Relaxed surfaces of P3Zr6S6In2 (R-3)

Miller indices refer to the conventional cell with roughly a = 6.4 Å, c = 31.6 Å. A slab's termination, or an adsorbate's site, needn't be the most stable one. Unless it was free, the lattice is the bulk crystal's, which may come from another functional.

A (0001) slab (2 In, 3 P, 6 S and 6 Zr atoms), relaxed in r2SCAN:
17
Lattice="6.4236 0 0 -3.2118 5.563 0 0 0 25.4575" pbc="T T F"
In 0 0 7.832
S 4.316 0 9.724
S 1.054 1.825 9.724
S -2.158 3.738 9.724
Zr 2.195 0.001 11.243
Zr 5.326 1.9 11.243
Zr 2.115 3.662 11.243
P 0 0 12.729
P 3.212 1.854 12.73
P 0 3.709 12.728
Zr 1.097 1.901 14.214
Zr -2.114 3.663 14.214
Zr 1.017 5.562 14.214
S 2.108 0 15.734
S -1.054 1.825 15.734
S 2.158 3.738 15.734
In 0 0 17.625

A (0001) slab (2 In, 3 P, 6 S and 6 Zr atoms), relaxed in r2SCAN with the first 9 atoms held:
17
Lattice="6.4236 0 0 -3.2118 5.563 0 0 0 23.3184" pbc="T T F"
P 0 0 10.512
P 3.212 1.854 10.511
P 0 3.709 10.511
Zr 4.3 0.036 11.994
Zr 1.093 1.821 11.994
Zr 4.242 3.706 11.994
S -1.07 1.875 13.523
S 2.123 3.699 13.523
S -1.053 5.552 13.523
S 1.063 1.872 7.552
S -2.122 3.707 7.552
S 1.059 5.548 7.552
Zr 2.113 0.034 8.978
Zr 5.338 1.813 8.978
Zr 2.184 3.716 8.978
In 3.212 1.854 15.382
In 0 3.709 15.399
